Relaxed structures from a DFT study of CHCHCHCCH adsorbed on Cu(111)

They can include metastable forms and reference structures, such as a clean host or a free molecule. Learned potentials proposed many of the starting structures, and made any amorphous part.

A slab (C5Cu64H4), relaxed in rev-vdW-DF2 with the first 32 atoms held:
73
Lattice="10.2041 0 0 -5.102 8.837 0 0 0 22.5" pbc="T T F"
Cu 1.276 0.736 6
Cu 3.826 0.736 6
Cu 6.378 0.736 6
Cu 8.929 0.736 6
Cu 0 2.946 6
Cu 2.551 2.946 6
Cu 5.102 2.946 6
Cu 7.653 2.946 6
Cu -1.276 5.155 6
Cu 1.275 5.155 6
Cu 3.826 5.155 6
Cu 6.378 5.155 6
Cu -2.551 7.364 6
Cu 0 7.364 6
Cu 2.551 7.364 6
Cu 5.102 7.364 6
Cu 0 0 8.083
Cu 2.551 0 8.083
Cu 5.102 0 8.083
Cu 7.653 0 8.083
Cu -1.276 2.209 8.083
Cu 1.275 2.209 8.083
Cu 3.826 2.209 8.083
Cu 6.378 2.209 8.083
Cu -2.551 4.418 8.083
Cu 0 4.418 8.083
Cu 2.551 4.418 8.083
Cu 5.102 4.418 8.083
Cu -3.827 6.628 8.083
Cu -1.276 6.628 8.083
Cu 1.276 6.628 8.083
Cu 3.826 6.628 8.083
Cu -0.018 1.477 10.134
Cu 5.074 1.488 10.141
Cu 7.638 1.481 10.134
Cu 1.246 3.706 10.149
Cu 6.35 3.699 10.141
Cu 2.515 5.905 10.149
Cu 3.813 8.114 10.134
Cu 2.518 1.514 10.172
Cu -1.306 3.706 10.16
Cu 3.782 3.707 10.178
Cu -2.57 5.9 10.151
Cu -0.025 5.905 10.163
Cu 5.049 5.898 10.172
Cu -3.818 8.095 10.168
Cu -1.292 8.112 10.152
Cu 1.239 8.114 10.161
Cu 1.24 0.737 12.206
Cu 3.786 0.797 12.187
Cu 6.358 0.797 12.202
Cu 8.9 0.752 12.213
Cu -0.069 2.908 12.175
Cu 7.589 2.93 12.202
Cu 5.078 2.958 12.17
Cu 1.209 5.194 12.239
Cu 6.303 5.158 12.186
Cu 2.548 7.441 12.176
Cu 5.083 7.393 12.206
Cu 2.439 2.97 12.32
Cu -1.383 5.062 12.284
Cu 3.748 5.238 12.32
Cu -2.541 7.357 12.287
Cu 0.025 7.501 12.287
C -0.045 5.91 13.737
C -1.248 6.61 13.663
C 2.606 4.382 13.815
H 3.513 3.869 14.191
H -1.76 6.905 14.593
C 1.834 4.819 14.932
C 0.635 5.509 14.922
H 2.242 4.58 15.923
H 0.171 5.77 15.882

A slab (C5Cu64H4), relaxed in rev-vdW-DF2 with the first 32 atoms held:
73
Lattice="10.2041 0 0 -5.102 8.837 0 0 0 22.5" pbc="T T F"
Cu 1.276 0.736 6
Cu 3.826 0.736 6
Cu 6.378 0.736 6
Cu 8.929 0.736 6
Cu 0 2.946 6
Cu 2.551 2.946 6
Cu 5.102 2.946 6
Cu 7.653 2.946 6
Cu -1.276 5.155 6
Cu 1.275 5.155 6
Cu 3.826 5.155 6
Cu 6.378 5.155 6
Cu -2.551 7.364 6
Cu 0 7.364 6
Cu 2.551 7.364 6
Cu 5.102 7.364 6
Cu 0 0 8.083
Cu 2.551 0 8.083
Cu 5.102 0 8.083
Cu 7.653 0 8.083
Cu -1.276 2.209 8.083
Cu 1.275 2.209 8.083
Cu 3.826 2.209 8.083
Cu 6.378 2.209 8.083
Cu -2.551 4.418 8.083
Cu 0 4.418 8.083
Cu 2.551 4.418 8.083
Cu 5.102 4.418 8.083
Cu -3.827 6.628 8.083
Cu -1.276 6.628 8.083
Cu 1.276 6.628 8.083
Cu 3.826 6.628 8.083
Cu 7.63 1.484 10.145
Cu 6.348 3.698 10.145
Cu -0.026 5.902 10.148
Cu -3.854 8.12 10.131
Cu -1.313 8.106 10.13
Cu 1.232 8.117 10.131
Cu 3.801 8.119 10.137
Cu -0.023 1.521 10.185
Cu 2.524 1.504 10.163
Cu 5.072 1.506 10.174
Cu -1.283 3.701 10.156
Cu 1.267 3.703 10.171
Cu 3.815 3.708 10.15
Cu -2.61 5.89 10.181
Cu 2.502 5.903 10.183
Cu 5.059 5.91 10.155
Cu 1.255 0.745 12.194
Cu 3.793 0.71 12.189
Cu 6.363 0.734 12.208
Cu 8.91 0.763 12.217
Cu 2.601 2.945 12.225
Cu 7.652 2.938 12.177
Cu -1.36 5.199 12.194
Cu 3.721 5.3 12.237
Cu -2.608 7.375 12.205
Cu -0.049 7.397 12.202
Cu 2.489 7.445 12.186
Cu 5.065 7.426 12.181
Cu 5.156 2.876 12.287
Cu 0.001 2.969 12.311
Cu 6.276 5.14 12.297
Cu 1.186 5.208 12.316
C 3.616 3.935 13.724
C 4.933 4.364 13.689
C 0.456 4.217 13.88
H -0.507 4.48 14.348
H 5.414 4.691 14.623
C 2.751 3.534 14.771
C 1.369 3.758 14.857
H 3.226 3.031 15.623
H 0.949 3.555 15.852

A slab (C5Cu64H4), relaxed in rev-vdW-DF2 with the first 32 atoms held:
73
Lattice="10.2041 0 0 -5.102 8.837 0 0 0 22.5" pbc="T T F"
Cu 1.276 0.736 6
Cu 3.826 0.736 6
Cu 6.378 0.736 6
Cu 8.929 0.736 6
Cu 0 2.946 6
Cu 2.551 2.946 6
Cu 5.102 2.946 6
Cu 7.653 2.946 6
Cu -1.276 5.155 6
Cu 1.275 5.155 6
Cu 3.826 5.155 6
Cu 6.378 5.155 6
Cu -2.551 7.364 6
Cu 0 7.364 6
Cu 2.551 7.364 6
Cu 5.102 7.364 6
Cu 0 0 8.083
Cu 2.551 0 8.083
Cu 5.102 0 8.083
Cu 7.653 0 8.083
Cu -1.276 2.209 8.083
Cu 1.275 2.209 8.083
Cu 3.826 2.209 8.083
Cu 6.378 2.209 8.083
Cu -2.551 4.418 8.083
Cu 0 4.418 8.083
Cu 2.551 4.418 8.083
Cu 5.102 4.418 8.083
Cu -3.827 6.628 8.083
Cu -1.276 6.628 8.083
Cu 1.276 6.628 8.083
Cu 3.826 6.628 8.083
Cu -0.021 1.487 10.145
Cu 2.522 1.486 10.137
Cu 7.624 1.49 10.145
Cu 1.24 3.712 10.131
Cu -0.023 5.922 10.129
Cu 2.529 5.908 10.148
Cu -1.306 8.115 10.131
Cu 5.064 1.501 10.155
Cu -1.319 3.692 10.174
Cu 3.792 3.719 10.184
Cu 6.349 3.679 10.15
Cu -2.591 5.899 10.162
Cu 5.08 5.888 10.172
Cu -3.88 8.097 10.184
Cu 3.806 8.098 10.156
Cu 1.247 8.153 10.181
Cu 1.243 0.739 12.217
Cu 3.755 0.738 12.181
Cu 8.935 0.741 12.177
Cu -0.005 2.96 12.208
Cu 2.45 2.959 12.187
Cu 4.923 2.965 12.239
Cu 6.406 5.113 12.224
Cu -1.268 5.197 12.189
Cu 1.222 5.181 12.202
Cu -2.568 7.378 12.193
Cu -0.037 7.409 12.205
Cu 2.471 7.415 12.194
Cu 6.339 0.832 12.297
Cu 7.741 2.933 12.285
Cu 3.736 5.205 12.317
Cu 5.081 7.352 12.31
C 6.34 2.382 13.688
C 6.059 3.737 13.722
C 4.231 6.33 13.88
H 3.523 7.03 14.353
H 6.298 1.804 14.624
C 5.991 4.699 14.757
C 5.102 5.782 14.848
H 6.682 4.552 15.597
H 5.083 6.255 15.84

A slab (C5Cu64H4), relaxed in rev-vdW-DF2 with the first 32 atoms held:
73
Lattice="10.2041 0 0 -5.102 8.837 0 0 0 22.5" pbc="T T F"
Cu 1.276 0.736 6
Cu 3.826 0.736 6
Cu 6.378 0.736 6
Cu 8.929 0.736 6
Cu 0 2.946 6
Cu 2.551 2.946 6
Cu 5.102 2.946 6
Cu 7.653 2.946 6
Cu -1.276 5.155 6
Cu 1.275 5.155 6
Cu 3.826 5.155 6
Cu 6.378 5.155 6
Cu -2.551 7.364 6
Cu 0 7.364 6
Cu 2.551 7.364 6
Cu 5.102 7.364 6
Cu 0 0 8.083
Cu 2.551 0 8.083
Cu 5.102 0 8.083
Cu 7.653 0 8.083
Cu -1.276 2.209 8.083
Cu 1.275 2.209 8.083
Cu 3.826 2.209 8.083
Cu 6.378 2.209 8.083
Cu -2.551 4.418 8.083
Cu 0 4.418 8.083
Cu 2.551 4.418 8.083
Cu 5.102 4.418 8.083
Cu -3.827 6.628 8.083
Cu -1.276 6.628 8.083
Cu 1.276 6.628 8.083
Cu 3.826 6.628 8.083
Cu 3.801 3.696 10.141
Cu 6.344 3.695 10.141
Cu 5.073 5.923 10.117
Cu -0.033 1.503 10.166
Cu 2.508 1.474 10.158
Cu 5.074 1.482 10.152
Cu 7.643 1.478 10.162
Cu -1.304 3.706 10.16
Cu 1.251 3.703 10.154
Cu -2.574 5.9 10.158
Cu -0.024 5.888 10.153
Cu 2.517 5.904 10.155
Cu -3.859 8.146 10.162
Cu -1.285 8.092 10.168
Cu 1.234 8.103 10.169
Cu 3.795 8.144 10.157
Cu 3.802 0.73 12.202
Cu 6.332 0.738 12.203
Cu 5.067 2.947 12.224
Cu -0.047 3.002 12.216
Cu 2.579 2.961 12.177
Cu 7.554 2.966 12.176
Cu 3.831 5.172 12.197
Cu 6.295 5.177 12.197
Cu -2.625 7.41 12.196
Cu 2.542 7.403 12.193
Cu 5.057 7.361 12.167
Cu 1.249 0.83 12.328
Cu 8.879 0.817 12.335
Cu -1.447 5.186 12.289
Cu 1.365 5.167 12.273
Cu -0.03 7.304 12.308
C -0.023 4.385 13.727
C -0.037 5.784 13.677
C -0.024 1.281 13.867
H -0.024 0.251 14.274
H -0.022 6.354 14.62
C -0.03 2.207 14.946
C -0.029 3.594 14.912
H -0.042 4.132 15.87
H -0.031 1.765 15.951

A slab (C5Cu64H4), relaxed in rev-vdW-DF2 with the first 32 atoms held:
73
Lattice="10.2041 0 0 -5.102 8.837 0 0 0 22.5" pbc="T T F"
Cu 1.276 0.736 6
Cu 3.826 0.736 6
Cu 6.378 0.736 6
Cu 8.929 0.736 6
Cu 0 2.946 6
Cu 2.551 2.946 6
Cu 5.102 2.946 6
Cu 7.653 2.946 6
Cu -1.276 5.155 6
Cu 1.275 5.155 6
Cu 3.826 5.155 6
Cu 6.378 5.155 6
Cu -2.551 7.364 6
Cu 0 7.364 6
Cu 2.551 7.364 6
Cu 5.102 7.364 6
Cu 0 0 8.083
Cu 2.551 0 8.083
Cu 5.102 0 8.083
Cu 7.653 0 8.083
Cu -1.276 2.209 8.083
Cu 1.275 2.209 8.083
Cu 3.826 2.209 8.083
Cu 6.378 2.209 8.083
Cu -2.551 4.418 8.083
Cu 0 4.418 8.083
Cu 2.551 4.418 8.083
Cu 5.102 4.418 8.083
Cu -3.827 6.628 8.083
Cu -1.276 6.628 8.083
Cu 1.276 6.628 8.083
Cu 3.826 6.628 8.083
Cu 5.065 1.49 10.143
Cu -1.305 3.685 10.139
Cu 1.268 3.712 10.138
Cu -2.578 5.887 10.144
Cu 2.527 5.919 10.135
Cu 5.068 5.906 10.128
Cu -1.308 8.111 10.145
Cu 1.25 8.118 10.14
Cu -0.008 1.496 10.178
Cu 2.516 1.496 10.17
Cu 7.641 1.507 10.184
Cu 3.766 3.694 10.174
Cu 6.355 3.686 10.162
Cu -0.048 5.892 10.17
Cu -3.859 8.134 10.162
Cu 3.795 8.147 10.167
Cu 0.064 3.09 12.142
Cu 3.819 0.718 12.194
Cu 6.314 0.747 12.19
Cu 5.023 2.965 12.184
Cu 3.769 5.177 12.205
Cu 6.28 5.188 12.202
Cu 1.278 5.253 12.19
Cu -2.575 7.331 12.179
Cu -0.037 7.38 12.207
Cu 2.517 7.418 12.2
Cu 5.045 7.364 12.184
Cu 1.312 0.664 12.273
Cu 8.905 0.793 12.276
Cu 7.501 2.984 12.326
Cu -1.349 5.164 12.279
Cu 2.49 2.968 12.383
C -1.099 2.354 13.681
C -1.286 3.696 13.69
C 1.949 1.801 13.908
C -0.536 1.257 14.362
H 2.894 1.609 14.442
C 0.891 1.123 14.534
H -1.174 4.247 14.636
H 9.023 0.588 14.941
H 1.155 0.396 15.315
